Relaxed surfaces of K2Se22Zn21 (Pm)

Miller indices refer to the conventional cell with roughly a = 7.0 Å, b = 4.0 Å, c = 37.2 Å, beta = 90.0°. A slab's termination, or an adsorbate's site, needn't be the most stable one. Unless it was free, the lattice is the bulk crystal's, which may come from another functional.

A (001) slab (4 K, 44 Se and 42 Zn atoms), relaxed in r2SCAN+rVV10 with the first 68 atoms held:
90
Lattice="3.9884 0 0 0 13.8588 0 0 0 52.8922" pbc="T T F"
Zn 1.994 1.16 13.493
Zn 0 4.633 13.481
Zn 1.994 8.089 13.493
Zn 0 11.562 13.481
Se 0 0.002 14.302
Se 1.994 3.473 14.287
Se 0 6.932 14.302
Se 1.994 10.403 14.287
Zn 1.994 3.469 16.734
Zn 0 6.928 16.744
Zn 1.994 10.399 16.734
Zn 0 13.857 16.744
Se 0 2.31 17.543
Se 0 9.239 17.543
Se 1.994 5.772 17.553
Se 1.994 12.701 17.553
Zn 0 2.308 19.989
Zn 1.994 5.771 19.997
Zn 0 9.237 19.989
Zn 1.994 12.7 19.997
Se 1.994 1.15 20.795
Se 0 4.613 20.799
Se 1.994 8.08 20.795
Se 0 11.542 20.799
Zn 1.994 1.148 23.229
Zn 0 4.611 23.232
Zn 1.994 8.077 23.229
Zn 0 11.541 23.232
Se 1.994 3.454 24.125
Se 0 6.92 24.122
Se 1.994 10.384 24.125
Se 0 13.849 24.122
K 0 2.296 26.428
K 1.994 5.762 26.427
K 0 9.226 26.428
K 1.994 12.692 26.427
Se 1.994 1.139 28.725
Se 0 4.604 28.724
Se 1.994 8.068 28.725
Se 0 11.533 28.724
Zn 1.994 3.447 29.621
Zn 0 6.911 29.621
Zn 1.994 10.376 29.621
Zn 0 13.84 29.621
Se 1.994 3.445 32.051
Se 0 6.909 32.052
Se 1.994 10.374 32.051
Se 0 13.838 32.052
Zn 0 2.287 32.858
Zn 1.994 5.752 32.861
Zn 0 9.216 32.858
Zn 1.994 12.681 32.861
Se 0 2.286 35.3
Se 1.994 5.751 35.303
Se 0 9.215 35.3
Se 1.994 12.68 35.303
Zn 1.994 1.13 36.113
Zn 0 4.592 36.113
Zn 1.994 8.059 36.113
Zn 0 11.521 36.113
Se 1.994 1.134 38.555
Se 0 4.588 38.553
Se 1.994 8.063 38.555
Se 0 11.518 38.553
Zn 0 6.897 39.348
Zn 0 13.826 39.348
Zn 1.994 3.441 39.385
Zn 1.994 10.37 39.385
Zn 0 11.349 7.536
Se 0 9.028 7.642
Se 1.994 12.771 7.632
Zn 0 9.288 9.921
Zn 1.994 12.447 9.957
Zn 1.994 5.961 10.723
Zn 0 2.254 10.758
Se 0 4.636 10.946
Se 1.994 1.032 11.016
Se 0 11.532 11.049
Se 1.994 8.235 11.075
Se 0 0.1 41.827
Se 1.994 3.418 41.799
Se 0 6.761 41.777
Se 1.994 10.357 41.917
Zn 1.994 12.75 42.101
Zn 0 9.041 42.157
Zn 1.994 5.641 42.815
Zn 0 2.516 42.967
Se 1.994 5.981 45.145
Se 0 2.24 45.242
Zn 0 4.562 45.287

A (011) slab (6 K, 66 Se and 63 Zn atoms), relaxed in r2SCAN+rVV10 with the first 57 atoms held:
135
Lattice="6.9294 0 0 -0.0289 37.4761 0 0 0 28.9503" pbc="T T F"
Se 3.445 5.812 12.1
Zn 4.604 24.611 12.106
Zn 5.752 6.617 12.186
Se 6.903 25.427 12.194
Se 5.751 9.045 12.446
Zn 1.13 9.851 12.532
Zn 6.899 27.856 12.454
Se 2.281 28.65 12.539
Se 1.134 12.279 12.792
Zn 2.279 31.082 12.799
Zn 3.441 13.104 12.88
Se 4.584 31.888 12.885
Se 3.394 15.526 13.139
Zn 4.582 34.307 13.144
Zn 5.703 16.273 13.219
Se 6.891 35.192 13.239
K 2.296 0.009 13.484
Se 6.202 18.73 13.482
Se 4.604 2.291 13.729
Zn 5.757 21.206 13.747
Zn 6.911 3.184 13.824
Se 1.118 21.996 13.832
Se 6.909 5.6 14.083
Zn 1.131 24.41 14.09
Zn 2.287 6.402 14.168
Se 3.444 25.2 14.175
Se 2.286 8.83 14.428
Zn 3.441 27.633 14.435
Zn 4.592 9.638 14.515
Se 5.743 28.448 14.523
Se 4.588 12.065 14.775
Zn 5.742 30.878 14.783
Zn 6.897 12.855 14.859
Se 1.121 31.672 14.868
Se 6.874 15.288 15.12
Zn 1.119 34.091 15.127
Zn 2.221 16.167 15.214
Se 3.425 34.983 15.222
Se 2.484 18.526 15.466
Zn 4.796 18.586 15.473
K 5.733 37.272 15.467
Se 1.139 2.08 15.711
Zn 2.198 20.873 15.717
Zn 3.447 2.971 15.807
Se 4.547 21.736 15.81
Se 3.445 5.388 16.066
Zn 4.604 24.186 16.072
Zn 5.752 6.192 16.152
Se 6.903 25.003 16.159
Se 5.751 8.62 16.412
Zn 6.899 27.431 16.419
Zn 1.13 9.426 16.498
Se 2.281 28.225 16.504
Se 1.134 11.854 16.758
Zn 3.441 12.68 16.846
Zn 2.279 30.657 16.765
Se 4.584 31.463 16.851
Se 1.102 2.956 7.705
Se 3.369 6.36 7.996
Se 5.679 9.552 8.34
Zn 3.061 4.02 8.406
Zn 5.446 7.193 8.75
Se 1.051 12.786 8.683
Se 3.344 16.025 9.012
K 2.457 0.429 9.065
Zn 0.813 10.436 9.079
Zn 3.108 13.689 9.436
Se 5.362 19.227 9.364
Zn 0.017 3.514 9.736
Zn 5.439 16.859 9.733
Se 1.339 22.331 9.668
Se 4.606 2.728 9.759
Zn 2.315 6.788 10.123
Se 3.584 25.535 10.094
Se 0.005 5.989 10.16
Zn 6.28 21.238 10.224
Se 5.879 28.777 10.428
Se 2.314 9.249 10.497
Zn 4.633 10.032 10.463
Zn 1.506 24.525 10.6
Se 4.621 12.487 10.841
Zn 0.013 13.275 10.808
Se 1.253 31.996 10.767
Zn 3.81 27.757 10.938
Zn 2.297 16.686 11.091
Se 0.012 15.726 11.182
Se 3.447 35.414 11.221
Zn 6.106 30.99 11.286
K 5.767 0.212 11.37
Zn 4.602 19.095 11.636
Zn 2.24 21.277 11.643
Zn 1.49 34.173 11.679
Se 1.131 2.495 11.753
Zn 3.448 3.354 11.822
Se 4.623 22.133 11.822
Se 2.311 18.897 12.054
Zn 4.578 33.922 17.129
Se 3.32 15.186 17.181
Se 6.896 34.779 17.201
Zn 6.539 3.096 17.27
Zn 5.76 15.769 17.263
Se 5.87 18.288 17.572
K 2.265 37.059 17.575
Se 4.579 1.861 17.733
Zn 1.917 6.276 17.661
Zn 3.443 18.019 17.772
Se 1.056 21.531 17.781
Zn 5.648 20.809 17.85
Zn 4.206 9.494 18.001
Zn 1.073 24.008 18.133
Se 3.396 24.783 18.107
Se 6.772 5.273 18.185
Zn 6.526 12.664 18.372
Se 2.137 8.492 18.525
Zn 3.389 27.248 18.485
Se 5.711 28.018 18.46
Zn 5.708 30.485 18.827
Se 1.091 31.276 18.793
Se 4.423 11.722 18.861
Zn 1.678 16.021 18.854
Zn 1.078 33.754 19.215
Se 3.418 34.541 19.194
Se 6.635 14.864 19.32
Zn 2.499 20.398 19.292
Zn 4.881 23.619 19.554
Se 2.433 18.045 19.901
Zn 0.281 26.831 19.876
K 5.586 36.83 19.86
Se 4.6 21.27 19.973
Zn 2.576 30.074 20.203
Se 0.039 24.47 20.271
Zn 4.96 33.247 20.546
Se 2.346 27.709 20.614
Se 4.653 30.905 20.957
Se -0.008 34.305 21.249

A (011) slab (10 K, 110 Se and 105 Zn atoms), relaxed in r2SCAN+rVV10 with the first 57 atoms held:
225
Lattice="6.9294 0 0 -0.0289 37.4761 0 0 0 36.8818" pbc="T T F"
Se 3.445 5.388 16.066
Zn 4.604 24.186 16.072
Zn 5.752 6.192 16.152
Se 6.903 25.003 16.159
Se 5.751 8.62 16.412
Zn 6.899 27.431 16.419
Zn 1.13 9.426 16.498
Se 2.281 28.225 16.504
Se 1.134 11.854 16.758
Zn 3.441 12.68 16.846
Zn 2.279 30.657 16.765
Se 4.584 31.463 16.851
Se 3.394 15.101 17.105
Zn 4.582 33.882 17.11
Zn 5.703 15.848 17.185
Se 6.891 34.767 17.205
Se 6.202 18.306 17.448
K 2.267 37.06 17.45
Se 4.604 1.867 17.694
Zn 5.757 20.781 17.713
Zn 6.911 2.759 17.79
Se 1.118 21.572 17.798
Se 6.909 5.176 18.048
Zn 2.287 5.977 18.134
Zn 1.131 23.986 18.056
Se 3.444 24.776 18.141
Se 2.286 8.405 18.394
Zn 3.441 27.209 18.401
Zn 4.592 9.214 18.481
Se 5.743 28.023 18.488
Se 4.588 11.641 18.74
Zn 5.742 30.453 18.748
Zn 6.897 12.431 18.825
Se 1.121 31.247 18.833
Se 6.874 14.864 19.085
Zn 1.119 33.667 19.092
Zn 2.221 15.742 19.179
Se 3.425 34.558 19.188
Se 2.484 18.102 19.432
Zn 4.796 18.162 19.438
K 5.733 36.847 19.433
Se 1.139 1.655 19.677
Zn 2.198 20.449 19.683
Zn 3.447 2.547 19.773
Se 4.547 21.312 19.776
Se 3.445 4.963 20.031
Zn 4.604 23.762 20.038
Zn 5.752 5.768 20.117
Se 6.903 24.578 20.125
Se 5.751 8.196 20.377
Zn 6.899 27.007 20.385
Zn 1.13 9.002 20.464
Se 2.281 27.801 20.47
Se 1.134 11.43 20.723
Zn 2.279 30.233 20.73
Zn 3.441 12.255 20.812
Se 4.584 31.039 20.817
Se 1.099 2.98 7.675
Se 3.375 6.373 7.998
Se 5.684 9.556 8.347
Zn 3.055 4.041 8.395
Se 1.054 12.783 8.675
Zn 5.447 7.212 8.767
K 2.463 0.464 8.974
Se 3.346 16.021 8.966
Zn 0.815 10.448 9.098
Zn 3.104 13.698 9.442
Se 5.215 19.237 9.474
Se 1.33 22.317 9.617
Se 4.605 2.735 9.744
Zn 0.01 3.543 9.702
Zn 5.415 16.871 9.75
Zn 2.305 6.819 10.113
Se 3.547 25.546 10.054
Se 0.004 5.992 10.172
Zn 6.305 21.184 10.253
Se 5.829 28.8 10.39
Se 2.312 9.255 10.521
Zn 4.626 10.059 10.461
Zn 1.486 24.485 10.589
Se 1.201 32.006 10.728
Zn -0.002 13.293 10.788
Se 4.611 12.495 10.855
Zn 3.775 27.741 10.939
Zn 2.282 16.726 11.02
Se 0.014 15.731 11.158
Se 3.405 35.424 11.152
K 5.768 0.228 11.325
Zn 6.055 30.991 11.292
Zn 2.296 21.241 11.55
Se 1.145 2.481 11.707
Zn 4.389 19.062 11.736
Zn 1.457 34.17 11.652
Zn 3.455 3.368 11.809
Se 4.653 22.13 11.834
Zn 4.597 24.592 12.018
Se 3.441 5.815 12.087
Se 2.072 18.894 12.055
Zn 5.758 6.592 12.216
Se -0.018 25.393 12.211
Se 5.75 9.054 12.437
Zn 6.888 27.849 12.355
Zn 1.131 9.847 12.574
Se 2.275 28.634 12.569
Zn 2.266 31.087 12.712
Se 1.127 12.302 12.773
Zn 3.438 13.113 12.918
Se 4.565 31.914 12.907
Zn 4.538 34.383 13.05
Se 3.41 15.561 13.053
Zn 5.747 16.228 13.229
Se 6.873 35.195 13.224
K 2.31 0.023 13.403
Se 5.927 18.731 13.576
Se 4.621 2.282 13.719
Se 1.202 21.998 13.75
Zn 0.01 3.152 13.767
Zn 5.827 21.258 13.794
Se 6.916 5.581 14.109
Zn 2.29 6.384 14.14
Zn 1.162 24.402 14.122
Se 3.478 25.188 14.155
Se 2.293 8.825 14.455
Zn 4.596 9.633 14.491
Zn 3.461 27.624 14.463
Se 5.768 28.436 14.494
Se 4.596 12.071 14.798
Zn 6.906 12.861 14.836
Zn 5.743 30.879 14.797
Se 1.133 31.661 14.841
Se 6.913 15.293 15.142
Zn 2.264 16.226 15.094
Zn 1.117 34.09 15.144
Se 3.426 34.971 15.209
K 5.735 37.286 15.439
Zn 4.641 18.581 15.578
Zn 2.189 20.84 15.625
Se 1.144 2.082 15.72
Zn 3.454 2.961 15.775
Se 4.55 21.735 15.826
Se 2.358 18.477 15.929
Se 3.407 14.693 21.076
Zn 5.732 15.423 21.141
Zn 4.569 33.469 21.099
Se 6.882 34.34 21.172
Se 6.289 17.894 21.322
K 2.266 36.615 21.433
Se 4.604 1.456 21.683
Zn 6.916 2.328 21.732
Zn 5.765 20.408 21.669
Se 1.131 21.152 21.773
Se 6.898 4.761 22.048
Zn 1.122 23.598 22.036
Zn 2.289 5.535 22.079
Se 3.439 24.351 22.096
Se 2.267 7.989 22.392
Zn 4.576 8.79 22.412
Zn 3.432 26.809 22.382
Se 5.736 27.598 22.439
Zn 5.732 30.051 22.737
Se 4.552 11.247 22.757
Zn 6.879 11.986 22.754
Se 1.109 30.838 22.78
Se 6.825 14.436 23.099
Zn 2.201 15.223 23.094
Zn 1.083 33.272 23.115
Zn 4.886 17.856 23.196
Se 3.403 34.135 23.17
K 5.718 36.399 23.476
Se 2.537 17.648 23.631
Se 1.158 1.224 23.665
Zn 2.22 20.127 23.654
Zn 3.494 2.031 23.837
Se 4.588 20.845 23.792
Se 3.463 4.505 23.982
Zn 4.591 23.365 23.979
Se 6.905 24.113 24.126
Zn 5.766 5.318 24.169
Se 5.755 7.782 24.319
Zn 6.887 26.589 24.318
Se 2.272 27.36 24.449
Zn 1.151 8.537 24.521
Se 1.123 11.013 24.681
Zn 2.26 29.835 24.67
Se 4.579 30.598 24.803
Zn 3.439 11.784 24.896
Se 3.301 14.304 25.117
Zn 4.561 33.051 25.076
Zn 6.572 2.239 25.236
Zn 5.715 14.935 25.236
Se 6.874 33.93 25.186
Se 6.016 17.449 25.326
K 2.262 36.188 25.549
Zn 1.967 5.406 25.596
Se 4.622 0.991 25.742
Zn 3.656 17.142 25.772
Zn 5.696 19.899 25.834
Se 1.088 20.668 25.76
Zn 4.247 8.633 25.951
Se 3.4 23.914 26.041
Zn 1.081 23.132 26.11
Se 6.82 4.407 26.165
Zn 6.541 11.84 26.315
Zn 3.383 26.374 26.421
Se 5.704 27.151 26.378
Se 2.187 7.604 26.506
Se 1.082 30.412 26.721
Zn 1.685 15.21 26.785
Zn 5.706 29.603 26.774
Se 4.47 10.834 26.866
Se 3.408 33.67 27.148
Zn 2.533 19.484 27.236
Zn 1.07 32.871 27.188
Se 6.642 14.039 27.269
Zn 4.89 22.743 27.482
Zn 0.27 25.969 27.801
Se 2.592 17.145 27.878
Se 4.623 20.398 27.927
K 5.575 35.933 27.885
Zn 2.567 29.2 28.126
Se 0.028 23.618 28.23
Se 2.334 26.843 28.546
Zn 4.952 32.367 28.496
Se 4.64 30.029 28.896
Se -0.016 33.412 29.223

A (010) slab (6 K, 66 Se and 63 Zn atoms), relaxed in r2SCAN+rVV10 with the first 45 atoms held:
135
Lattice="6.9294 0 0 -0.0289 37.2632 0 0 0 25.531" pbc="T T F"
K 5.762 0.008 11.768
Se 1.139 2.305 11.768
Zn 3.447 3.201 11.768
Se 3.445 5.632 11.768
Zn 5.752 6.441 11.768
Se 5.751 8.883 11.768
Zn 1.13 9.694 11.768
Se 1.134 12.135 11.768
Zn 3.441 12.966 11.768
Se 3.394 15.401 11.768
Zn 5.703 16.152 11.768
Se 6.202 18.624 11.768
Zn 5.757 21.113 11.768
Se 1.118 21.908 11.768
Zn 1.131 24.336 11.768
Se 3.444 25.131 11.768
Zn 3.441 27.577 11.768
Se 5.743 28.397 11.768
Zn 5.742 30.84 11.768
Se 1.121 31.639 11.768
Zn 1.119 34.073 11.768
Se 3.425 34.969 11.768
K 2.296 0.009 13.763
Se 4.604 2.304 13.763
Zn 6.911 3.202 13.763
Se 6.909 5.632 13.763
Zn 2.287 6.438 13.763
Se 2.286 8.88 13.763
Zn 4.592 9.693 13.763
Se 4.588 12.134 13.763
Zn 6.897 12.929 13.763
Se 6.874 15.376 13.763
Zn 2.221 16.259 13.763
Se 2.484 18.632 13.763
Zn 4.796 18.693 13.763
Zn 2.198 20.993 13.763
Se 4.547 21.86 13.763
Zn 4.604 24.324 13.763
Se 6.903 25.146 13.763
Zn 6.899 27.588 13.763
Se 2.281 28.386 13.763
Zn 2.279 30.832 13.763
Se 4.584 31.643 13.763
Zn 4.582 34.076 13.763
Se 6.891 34.966 13.763
K 5.765 0.001 7.354
Se 3.362 5.733 7.625
Se 5.675 8.949 7.63
Se 1.049 12.199 7.629
Se 3.343 15.456 7.612
Se 5.363 18.677 7.62
Se 1.329 21.801 7.592
Se 3.537 25.055 7.641
Se 5.82 28.323 7.628
Se 1.202 31.536 7.626
Se 1.09 2.35 7.685
Se 3.473 34.922 7.685
Zn 5.438 16.364 8.24
Zn 3.07 3.462 8.294
Zn 5.441 6.654 8.286
Zn 0.811 9.909 8.273
Zn 3.106 13.18 8.283
Zn 6.271 20.775 8.265
Zn 1.474 24.085 8.286
Zn 3.761 27.353 8.277
Zn 6.051 30.618 8.286
Zn 1.493 33.808 8.295
K 2.297 0.005 9.578
Zn 2.297 16.337 9.61
Se 4.609 2.298 9.747
Zn 0.014 3.113 9.687
Zn 2.316 6.398 9.706
Zn 4.636 9.656 9.698
Zn 0.014 12.915 9.693
Zn 2.237 20.963 9.665
Zn 4.567 24.34 9.709
Zn 6.857 27.621 9.699
Zn 2.249 30.87 9.707
Zn 4.55 34.16 9.687
Se 6.885 34.975 9.747
Se 0.003 5.605 9.811
Se 2.315 8.876 9.806
Se 4.621 12.134 9.806
Se 0.011 15.39 9.8
Se 4.615 21.836 9.755
Se 6.884 25.136 9.793
Se 2.253 28.389 9.803
Se 4.56 31.669 9.809
Zn 4.601 18.792 9.893
Se 2.31 18.639 10.327
Se 3.465 5.598 15.722
Se 5.773 8.871 15.732
Se 1.148 12.119 15.738
Se 1.056 21.861 15.747
Se 3.395 25.132 15.725
Se 5.709 28.388 15.734
Se 1.093 31.659 15.723
Se 1.141 2.294 15.787
Zn 3.478 3.104 15.843
Zn 5.779 6.386 15.824
Zn 1.172 9.624 15.831
Zn 3.468 12.89 15.823
Se 3.323 15.464 15.82
Zn 5.753 16.068 15.846
Zn 1.07 24.361 15.827
Zn 3.384 27.62 15.829
Zn 5.707 30.871 15.823
Zn 1.081 34.153 15.842
Se 3.416 34.971 15.787
Se 5.87 18.611 15.881
Zn 5.647 21.145 15.888
K 5.76 -0.002 15.952
Zn 3.444 18.348 16.11
Zn 6.53 3.45 17.239
Zn 1.969 6.63 17.249
Zn 2.581 30.609 17.248
Zn 4.951 33.802 17.237
Zn 4.254 9.879 17.259
Zn 6.558 13.093 17.275
Zn 4.88 24.124 17.284
Zn 0.281 27.354 17.264
Zn 1.688 16.481 17.386
Zn 2.5 20.885 17.363
Se 4.549 2.341 17.849
Se 0.004 34.911 17.848
Se 6.817 5.723 17.911
Se 2.194 8.929 17.912
Se 4.471 12.184 17.904
Se 4.599 21.833 17.949
Se 0.038 25.051 17.906
Se 2.348 28.309 17.906
Se 4.66 31.529 17.908
Se 6.644 15.385 17.98
Se 2.427 18.613 18.22
K 2.266 37.253 18.171

A (001) slab (4 K, 44 Se and 42 Zn atoms), relaxed in r2SCAN+rVV10 with the first 70 atoms held:
90
Lattice="6.9294 0 0 0 7.9768 0 0 0 52.8243" pbc="T T F"
Se 6.909 0 13.404
Se 3.445 1.994 13.404
Se 6.909 3.988 13.404
Se 3.445 5.983 13.404
Zn 2.287 0 14.211
Zn 5.752 1.994 14.213
Zn 2.287 3.988 14.211
Zn 5.752 5.983 14.213
Se 2.286 0 16.652
Se 5.751 1.994 16.655
Se 2.286 3.988 16.652
Se 5.751 5.983 16.655
Zn 4.592 0 17.465
Zn 1.13 1.994 17.466
Zn 4.592 3.988 17.465
Zn 1.13 5.983 17.466
Se 4.588 0 19.906
Se 1.134 1.994 19.908
Se 4.588 3.988 19.906
Se 1.134 5.983 19.908
Zn 6.897 0 20.701
Zn 3.441 1.994 20.738
Zn 6.897 3.988 20.701
Zn 3.441 5.983 20.738
Se 6.874 0 23.148
Se 6.874 3.988 23.148
Se 3.394 1.994 23.173
Se 3.394 5.983 23.173
Zn 5.703 1.994 23.924
Zn 5.703 5.983 23.924
Zn 2.221 0 24.031
Zn 2.221 3.988 24.031
Se 2.484 0 26.404
Se 6.202 1.994 26.396
Se 2.484 3.988 26.404
Se 6.202 5.983 26.396
Zn 4.796 0 26.465
Zn 4.796 3.988 26.465
Zn 2.198 0 28.765
Zn 2.198 3.988 28.765
Zn 5.757 1.994 28.885
Zn 5.757 5.983 28.885
Se 4.547 0 29.632
Se 4.547 3.988 29.632
Se 1.118 1.994 29.68
Se 1.118 5.983 29.68
Zn 4.604 0 32.097
Zn 1.131 1.994 32.108
Zn 4.604 3.988 32.097
Zn 1.131 5.983 32.108
Se 6.903 0 32.918
Se 3.444 1.994 32.903
Se 6.903 3.988 32.918
Se 3.444 5.983 32.903
Zn 3.441 1.994 35.35
Zn 3.441 5.983 35.35
Zn 6.899 0 35.36
Zn 6.899 3.988 35.36
Se 2.281 0 36.159
Se 5.743 1.994 36.169
Se 2.281 3.988 36.159
Se 5.743 5.983 36.169
Zn 2.279 0 38.604
Zn 5.742 1.994 38.613
Zn 2.279 3.988 38.604
Zn 5.742 5.983 38.613
Se 4.584 0 39.415
Se 1.121 1.994 39.411
Se 4.584 3.988 39.415
Se 1.121 5.983 39.411
K 5.787 1.796 8.093
K 2.322 4.186 8.093
Se 1.169 2.003 10.069
Se 4.634 3.98 10.069
Se 1.103 6.043 10.075
Se 4.568 7.916 10.075
Zn 6.855 0.012 10.97
Zn 3.492 1.955 10.965
Zn 0.027 4.027 10.965
Zn 3.391 5.97 10.97
Zn 1.174 1.982 41.848
Zn 4.538 0.04 41.856
Zn 4.637 4.002 41.851
Zn 1.074 5.944 41.852
Se 3.461 2.055 42.742
Se 6.926 3.928 42.739
Se 3.396 5.993 42.75
Se 6.862 7.967 42.746
K 2.242 0.2 44.73
K 5.708 5.784 44.729

A (012) slab (6 K, 66 Se and 63 Zn atoms), relaxed in r2SCAN+rVV10 with the first 53 atoms held:
135
Lattice="6.9294 0 0 -0.0289 38.1075 0 0 0 28.7262" pbc="T T F"
Se 6.909 6.342 12.377
Zn 4.604 25.455 12.389
Zn 2.287 7.131 12.545
Se 3.394 16.312 12.472
Zn 1.119 35.405 12.48
Zn 5.703 17.047 12.629
Se 6.903 26.258 12.561
Se 3.425 36.281 12.668
K 5.762 0.425 13.149
Se 2.286 9.518 13.057
Se 6.202 19.463 13.146
Zn 6.899 28.646 13.072
Zn 4.592 10.313 13.227
Se 2.281 29.427 13.24
Se 1.139 2.672 13.63
Se 4.588 12.7 13.738
Zn 5.757 21.898 13.667
Zn 3.447 3.548 13.818
Se 1.118 22.675 13.834
Zn 2.279 31.819 13.752
Zn 6.897 13.477 13.904
Se 4.584 32.612 13.921
Se 3.445 5.924 14.327
Zn 1.131 25.049 14.342
Se 6.874 15.87 14.416
Zn 4.582 34.991 14.431
Zn 5.752 6.716 14.496
Se 3.444 25.826 14.508
Zn 2.221 16.734 14.601
Se 6.891 35.861 14.617
Se 5.751 9.104 15.007
Zn 3.441 28.219 15.02
K 2.296 0.009 15.1
Se 2.484 19.054 15.098
Zn 4.796 19.113 15.111
Zn 1.13 9.896 15.177
Se 5.743 29.02 15.192
Se 4.604 2.253 15.58
Zn 2.198 21.363 15.592
Se 1.134 12.284 15.688
Zn 5.742 31.41 15.703
Zn 6.911 3.131 15.768
Se 4.547 22.211 15.774
Zn 3.441 13.096 15.862
Se 1.121 32.191 15.871
Se 6.909 5.507 16.277
Zn 4.604 24.62 16.289
Zn 2.287 6.296 16.445
Se 3.394 15.477 16.372
Zn 1.119 34.57 16.38
Zn 5.703 16.212 16.529
Se 6.903 25.424 16.461
Se 3.425 35.447 16.568
Se 4.569 3.97 7.706
Se 4.346 23.877 7.911
Se 6.836 7.32 8.353
Zn 6.529 4.946 8.517
Se 0.075 27.057 8.518
K 5.922 1.308 8.778
Zn 4.926 25.943 8.799
Se 2.213 10.459 9.024
Zn 1.984 8.063 9.188
Se 2.38 30.2 9.198
Zn 5.809 23.27 9.533
Zn 0.306 29.126 9.624
Se 1.143 3.522 9.727
Se 4.497 13.647 9.701
Se 1.193 23.423 9.737
Zn 3.484 4.302 9.785
Zn 4.276 11.253 9.85
Se 4.678 33.382 9.849
Zn 1.11 25.786 10.315
Zn 2.615 32.298 10.289
Se 6.728 16.844 10.438
Se 3.472 6.724 10.465
Zn 5.782 7.517 10.513
Zn 6.556 14.449 10.534
Se 2.481 19.91 10.621
Se 3.422 26.617 10.636
Se -0.016 36.707 10.685
Zn 4.949 35.436 11.004
K 2.299 0.847 11.068
Se 5.778 9.934 11.138
Zn 3.402 29.031 11.063
Zn 1.173 10.694 11.189
Zn 1.884 17.677 11.178
Se 5.712 29.839 11.324
Zn 2.069 22.267 11.577
Se 4.597 3.079 11.685
Zn 4.444 20.238 11.731
Zn 5.7 32.262 11.749
Zn 6.914 3.925 11.844
Se 1.145 13.122 11.804
Se 4.546 22.869 11.824
Zn 3.475 13.866 11.874
Se 1.097 33.012 11.984
Se 2.299 8.701 16.938
Zn 6.136 21.182 17.145
Zn 6.853 27.882 17.063
Se 2.265 28.585 17.123
Zn 3.072 3.1 17.234
Zn 4.633 9.422 17.176
Se 5.948 18.706 17.209
K 5.734 37.675 17.167
Zn 1.543 18.936 17.356
Se 1.111 1.827 17.565
Se 4.621 11.857 17.586
Zn 1.564 24.212 17.702
Zn 2.249 31.02 17.735
Se 4.558 31.808 17.788
Zn 0.012 12.616 17.863
Se 1.337 21.737 17.875
Zn 5.386 6.205 17.967
Se -0.004 15.039 18.278
Se 3.303 5.169 18.372
Zn 3.795 27.291 18.395
Se 3.641 24.871 18.524
Zn 4.546 34.235 18.465
Se 6.891 35 18.506
Zn 0.774 9.363 18.644
Zn 2.322 15.797 18.687
Se 5.635 8.303 19.079
Zn 6.051 30.489 19.07
Se 5.841 28.084 19.244
Zn 3.106 12.482 19.315
Se 2.282 18.158 19.392
K 2.119 37.211 19.432
Zn 4.588 18.267 19.611
Se 1.014 11.465 19.742
Zn 1.503 33.594 19.731
Se 1.204 31.215 19.9
Zn 5.477 15.605 20.173
Se 3.376 14.533 20.46
Se 3.464 34.561 20.548
Se 6.102 17.634 21.154
